Relaxed crystal structures

Gd3InTa12O36 (Cm), relaxed in r2SCAN:
{"group": "Cm", "cell": {"a": 10.539, "b": 14.917, "c": 9.588, "beta": 120.93}, "sites": [["Gd", "2a", 0, 0, 0], ["Gd", "4b", 0.0974, 0.2493, 0.1296], ["In", "2a", 0.503, 0, 0.0025], ["Ta", "4b", 0.1839, 0.3722, 0.8662], ["Ta", "4b", 0.1898, 0.1288, 0.8673], ["Ta", "4b", 0.2991, 0.1246, 0.5649], ["Ta", "4b", 0.3001, 0.3748, 0.5666], ["Ta", "4b", 0.4101, 0.3793, 0.2627], ["Ta", "4b", 0.4133, 0.1207, 0.2623], ["O", "2a", 0.2396, 0, 0.5433], ["O", "2a", 0.2556, 0, 0.8813], ["O", "2a", 0.4629, 0, 0.2159], ["O", "2a", 0.7412, 0, 0.8742], ["O", "2a", 0.742, 0, 0.5478], ["O", "2a", 0.9573, 0, 0.222], ["O", "4b", 0.116, 0.1554, 0.3508], ["O", "4b", 0.1185, 0.343, 0.3529], ["O", "4b", 0.1423, 0.2498, 0.909], ["O", "4b", 0.1907, 0.399, 0.0965], ["O", "4b", 0.1961, 0.153, 0.6832], ["O", "4b", 0.1972, 0.1033, 0.098], ["O", "4b", 0.1974, 0.3475, 0.6861], ["O", "4b", 0.3565, 0.2501, 0.2514], ["O", "4b", 0.3597, 0.2495, 0.5867], ["O", "4b", 0.3998, 0.3553, 0.0328], ["O", "4b", 0.4011, 0.0971, 0.4435], ["O", "4b", 0.4005, 0.4026, 0.4451], ["O", "4b", 0.4035, 0.1478, 0.0336], ["O", "4b", 0.4795, 0.0922, 0.7824], ["O", "4b", 0.4847, 0.4069, 0.7803]]}

Gd3AlTa12O36 (Cm), relaxed in r2SCAN:
{"group": "Cm", "cell": {"a": 10.558, "b": 14.905, "c": 9.582, "beta": 120.2}, "sites": [["Gd", "2a", 0, 0, 0], ["Gd", "4b", 0.0956, 0.2491, 0.1329], ["Al", "2a", 0.6006, 0, 0.137], ["Ta", "4b", 0.1811, 0.3728, 0.8695], ["Ta", "4b", 0.1929, 0.1278, 0.8746], ["Ta", "4b", 0.3028, 0.3746, 0.5746], ["Ta", "4b", 0.3041, 0.1227, 0.5733], ["Ta", "4b", 0.4111, 0.124, 0.2624], ["Ta", "4b", 0.4196, 0.378, 0.2717], ["O", "2a", 0.2252, 0, 0.8823], ["O", "2a", 0.2346, 0, 0.5413], ["O", "2a", 0.4772, 0, 0.2117], ["O", "2a", 0.7402, 0, 0.5484], ["O", "2a", 0.743, 0, 0.8835], ["O", "2a", 0.9563, 0, 0.226], ["O", "4b", 0.1153, 0.3446, 0.3547], ["O", "4b", 0.1157, 0.1565, 0.3548], ["O", "4b", 0.1392, 0.252, 0.9169], ["O", "4b", 0.1858, 0.4047, 0.1117], ["O", "4b", 0.1961, 0.1032, 0.1041], ["O", "4b", 0.1967, 0.3473, 0.6924], ["O", "4b", 0.1982, 0.1517, 0.6892], ["O", "4b", 0.3522, 0.2496, 0.5804], ["O", "4b", 0.3546, 0.2506, 0.2581], ["O", "4b", 0.3964, 0.1541, 0.0369], ["O", "4b", 0.3964, 0.3553, 0.0419], ["O", "4b", 0.3968, 0.0956, 0.4405], ["O", "4b", 0.3982, 0.4035, 0.4474], ["O", "4b", 0.479, 0.4015, 0.7841], ["O", "4b", 0.4796, 0.0951, 0.7717]]}

Gd3Ta12SbO36 (Cm), relaxed in r2SCAN:
{"group": "Cm", "cell": {"a": 10.677, "b": 15.061, "c": 9.618, "beta": 121.07}, "sites": [["Gd", "2a", 0, 0, 0], ["Gd", "4b", 0.0982, 0.2505, 0.1298], ["Ta", "4b", 0.1803, 0.1315, 0.863], ["Ta", "4b", 0.186, 0.3741, 0.8695], ["Ta", "4b", 0.2952, 0.3749, 0.5616], ["Ta", "4b", 0.2976, 0.1249, 0.5639], ["Ta", "4b", 0.4084, 0.1243, 0.264], ["Ta", "4b", 0.4124, 0.3792, 0.2617], ["Sb", "2a", 0.4716, 0, 0.0135], ["O", "2a", 0.2418, 0, 0.5442], ["O", "2a", 0.2448, 0, 0.8822], ["O", "2a", 0.4522, 0, 0.2176], ["O", "2a", 0.7424, 0, 0.5431], ["O", "2a", 0.7433, 0, 0.8801], ["O", "2a", 0.9564, 0, 0.2223], ["O", "4b", 0.1137, 0.3464, 0.3486], ["O", "4b", 0.1158, 0.1569, 0.3478], ["O", "4b", 0.1433, 0.2496, 0.9066], ["O", "4b", 0.1957, 0.1052, 0.0955], ["O", "4b", 0.1974, 0.1505, 0.6847], ["O", "4b", 0.2022, 0.3885, 0.0973], ["O", "4b", 0.2038, 0.3501, 0.6905], ["O", "4b", 0.3499, 0.2507, 0.5783], ["O", "4b", 0.3591, 0.2486, 0.2539], ["O", "4b", 0.3974, 0.0968, 0.4419], ["O", "4b", 0.3986, 0.4, 0.4421], ["O", "4b", 0.4016, 0.1416, 0.0307], ["O", "4b", 0.4054, 0.3544, 0.032], ["O", "4b", 0.4817, 0.0998, 0.7675], ["O", "4b", 0.4826, 0.4071, 0.7763]]}

Gd3BiTa12O36 (Cm), relaxed in r2SCAN:
{"group": "Cm", "cell": {"a": 10.665, "b": 15, "c": 9.612, "beta": 121.21}, "sites": [["Gd", "2a", 0, 0, 0], ["Gd", "4b", 0.0987, 0.25, 0.1301], ["Bi", "2a", 0.498, 0, 0.0022], ["Ta", "4b", 0.1845, 0.1293, 0.8659], ["Ta", "4b", 0.1876, 0.3715, 0.867], ["Ta", "4b", 0.2981, 0.375, 0.5637], ["Ta", "4b", 0.2989, 0.125, 0.565], ["Ta", "4b", 0.4107, 0.1221, 0.2633], ["Ta", "4b", 0.4127, 0.3786, 0.264], ["O", "2a", 0.2375, 0, 0.8783], ["O", "2a", 0.2426, 0, 0.5456], ["O", "2a", 0.4541, 0, 0.2236], ["O", "2a", 0.7411, 0, 0.878], ["O", "2a", 0.7424, 0, 0.5453], ["O", "2a", 0.9556, 0, 0.2219], ["O", "4b", 0.1161, 0.1559, 0.3502], ["O", "4b", 0.1156, 0.345, 0.3499], ["O", "4b", 0.1416, 0.2501, 0.9071], ["O", "4b", 0.1956, 0.1053, 0.0978], ["O", "4b", 0.198, 0.393, 0.0979], ["O", "4b", 0.1987, 0.151, 0.686], ["O", "4b", 0.1992, 0.3485, 0.6859], ["O", "4b", 0.3539, 0.2502, 0.5826], ["O", "4b", 0.358, 0.2501, 0.2538], ["O", "4b", 0.3988, 0.0986, 0.4439], ["O", "4b", 0.4, 0.1467, 0.0325], ["O", "4b", 0.3998, 0.4016, 0.4443], ["O", "4b", 0.4025, 0.3546, 0.0321], ["O", "4b", 0.4811, 0.4054, 0.7788], ["O", "4b", 0.4824, 0.0959, 0.7761]]}

Gd3ScTa12O36 (Cm), relaxed in r2SCAN:
{"group": "Cm", "cell": {"a": 10.502, "b": 14.896, "c": 9.566, "beta": 120.77}, "sites": [["Gd", "2a", 0, 0, 0], ["Gd", "4b", 0.098, 0.2494, 0.1301], ["Sc", "2a", 0.4954, 0, 0.0022], ["Ta", "4b", 0.1824, 0.373, 0.8677], ["Ta", "4b", 0.1908, 0.1286, 0.8673], ["Ta", "4b", 0.299, 0.1246, 0.5645], ["Ta", "4b", 0.3005, 0.3746, 0.5681], ["Ta", "4b", 0.4095, 0.3795, 0.2618], ["Ta", "4b", 0.4148, 0.1202, 0.263], ["O", "2a", 0.2392, 0, 0.5432], ["O", "2a", 0.2569, 0, 0.8785], ["O", "2a", 0.4657, 0, 0.2144], ["O", "2a", 0.7419, 0, 0.5479], ["O", "2a", 0.7418, 0, 0.8742], ["O", "2a", 0.959, 0, 0.2226], ["O", "4b", 0.1171, 0.1553, 0.3507], ["O", "4b", 0.1196, 0.3426, 0.3533], ["O", "4b", 0.1435, 0.2495, 0.9104], ["O", "4b", 0.1914, 0.4002, 0.0972], ["O", "4b", 0.1951, 0.1538, 0.6821], ["O", "4b", 0.1974, 0.3478, 0.6875], ["O", "4b", 0.1992, 0.1026, 0.0979], ["O", "4b", 0.3578, 0.2494, 0.2505], ["O", "4b", 0.3612, 0.2494, 0.5877], ["O", "4b", 0.4007, 0.3551, 0.0326], ["O", "4b", 0.401, 0.4023, 0.4453], ["O", "4b", 0.403, 0.0963, 0.4445], ["O", "4b", 0.4069, 0.1437, 0.0318], ["O", "4b", 0.4784, 0.0913, 0.7845], ["O", "4b", 0.4854, 0.4071, 0.7806]]}

Gd3LuTa12O36 (Cm), relaxed in r2SCAN:
{"group": "Cm", "cell": {"a": 10.565, "b": 14.928, "c": 9.58, "beta": 120.97}, "sites": [["Gd", "2a", 0, 0, 0], ["Gd", "4b", 0.0982, 0.2498, 0.1298], ["Lu", "2a", 0.499, 0, 0.9994], ["Ta", "4b", 0.1846, 0.372, 0.8668], ["Ta", "4b", 0.1886, 0.1285, 0.8668], ["Ta", "4b", 0.2991, 0.1248, 0.5647], ["Ta", "4b", 0.2999, 0.3748, 0.5664], ["Ta", "4b", 0.4108, 0.379, 0.2625], ["Ta", "4b", 0.4133, 0.1206, 0.2631], ["O", "2a", 0.2408, 0, 0.5447], ["O", "2a", 0.2472, 0, 0.8767], ["O", "2a", 0.4614, 0, 0.2183], ["O", "2a", 0.7412, 0, 0.8756], ["O", "2a", 0.7421, 0, 0.5469], ["O", "2a", 0.958, 0, 0.2222], ["O", "4b", 0.117, 0.1554, 0.3506], ["O", "4b", 0.1181, 0.3434, 0.3518], ["O", "4b", 0.1425, 0.2498, 0.9092], ["O", "4b", 0.1941, 0.3981, 0.0978], ["O", "4b", 0.1966, 0.153, 0.6835], ["O", "4b", 0.1974, 0.3479, 0.6859], ["O", "4b", 0.1978, 0.1036, 0.098], ["O", "4b", 0.3578, 0.2497, 0.2514], ["O", "4b", 0.3591, 0.2496, 0.5862], ["O", "4b", 0.4012, 0.3548, 0.0321], ["O", "4b", 0.4007, 0.4021, 0.445], ["O", "4b", 0.4018, 0.0972, 0.4447], ["O", "4b", 0.4044, 0.1445, 0.0316], ["O", "4b", 0.4802, 0.0925, 0.7828], ["O", "4b", 0.4834, 0.4062, 0.7801]]}

Gd3YTa12O36 (Cm), relaxed in r2SCAN:
{"group": "Cm", "cell": {"a": 10.6, "b": 14.951, "c": 9.591, "beta": 121.07}, "sites": [["Gd", "2a", 0, 0, 0], ["Gd", "4b", 0.0986, 0.25, 0.13], ["Y", "2a", 0.4995, 0, 0.0001], ["Ta", "4b", 0.1859, 0.3716, 0.8668], ["Ta", "4b", 0.1876, 0.1286, 0.8668], ["Ta", "4b", 0.2994, 0.1249, 0.5651], ["Ta", "4b", 0.2997, 0.3749, 0.5657], ["Ta", "4b", 0.4116, 0.3789, 0.2631], ["Ta", "4b", 0.4127, 0.121, 0.2634], ["O", "2a", 0.2418, 0, 0.5453], ["O", "2a", 0.2437, 0, 0.877], ["O", "2a", 0.459, 0, 0.2208], ["O", "2a", 0.741, 0, 0.8766], ["O", "2a", 0.7424, 0, 0.5462], ["O", "2a", 0.9575, 0, 0.2222], ["O", "4b", 0.117, 0.1556, 0.3507], ["O", "4b", 0.1174, 0.3439, 0.3512], ["O", "4b", 0.1424, 0.2499, 0.9087], ["O", "4b", 0.1957, 0.3966, 0.098], ["O", "4b", 0.1973, 0.1041, 0.0981], ["O", "4b", 0.1976, 0.1523, 0.6847], ["O", "4b", 0.198, 0.3481, 0.6857], ["O", "4b", 0.358, 0.2499, 0.2522], ["O", "4b", 0.3577, 0.2498, 0.5853], ["O", "4b", 0.4012, 0.0978, 0.4448], ["O", "4b", 0.4007, 0.4019, 0.4448], ["O", "4b", 0.4018, 0.3546, 0.0321], ["O", "4b", 0.4032, 0.1448, 0.0319], ["O", "4b", 0.4813, 0.0935, 0.7811], ["O", "4b", 0.4827, 0.4059, 0.7798]]}

LaGd3Ta12O36 (Cm), relaxed in r2SCAN:
{"group": "Cm", "cell": {"a": 10.715, "b": 15.025, "c": 9.623, "beta": 121.4}, "sites": [["La", "2a", 0, 0, 0], ["Gd", "2a", 0.498, 0, 0.9985], ["Gd", "4b", 0.0976, 0.2501, 0.1288], ["Ta", "4b", 0.1822, 0.3711, 0.865], ["Ta", "4b", 0.1873, 0.1296, 0.8645], ["Ta", "4b", 0.2967, 0.1247, 0.5615], ["Ta", "4b", 0.2979, 0.3748, 0.5638], ["Ta", "4b", 0.4085, 0.3777, 0.262], ["Ta", "4b", 0.4116, 0.1218, 0.2628], ["O", "2a", 0.2381, 0, 0.8775], ["O", "2a", 0.2405, 0, 0.5425], ["O", "2a", 0.453, 0, 0.2203], ["O", "2a", 0.731, 0, 0.878], ["O", "2a", 0.7429, 0, 0.5461], ["O", "2a", 0.948, 0, 0.2242], ["O", "4b", 0.113, 0.1541, 0.3468], ["O", "4b", 0.1143, 0.3441, 0.3489], ["O", "4b", 0.1392, 0.2498, 0.9045], ["O", "4b", 0.193, 0.394, 0.0965], ["O", "4b", 0.1974, 0.1513, 0.6828], ["O", "4b", 0.198, 0.1081, 0.0962], ["O", "4b", 0.1991, 0.3502, 0.6868], ["O", "4b", 0.3504, 0.2495, 0.5799], ["O", "4b", 0.3565, 0.2497, 0.2535], ["O", "4b", 0.3964, 0.4005, 0.4426], ["O", "4b", 0.3966, 0.3528, 0.0315], ["O", "4b", 0.3979, 0.0985, 0.4424], ["O", "4b", 0.4013, 0.1456, 0.0303], ["O", "4b", 0.478, 0.0951, 0.7769], ["O", "4b", 0.4825, 0.403, 0.7734]]}
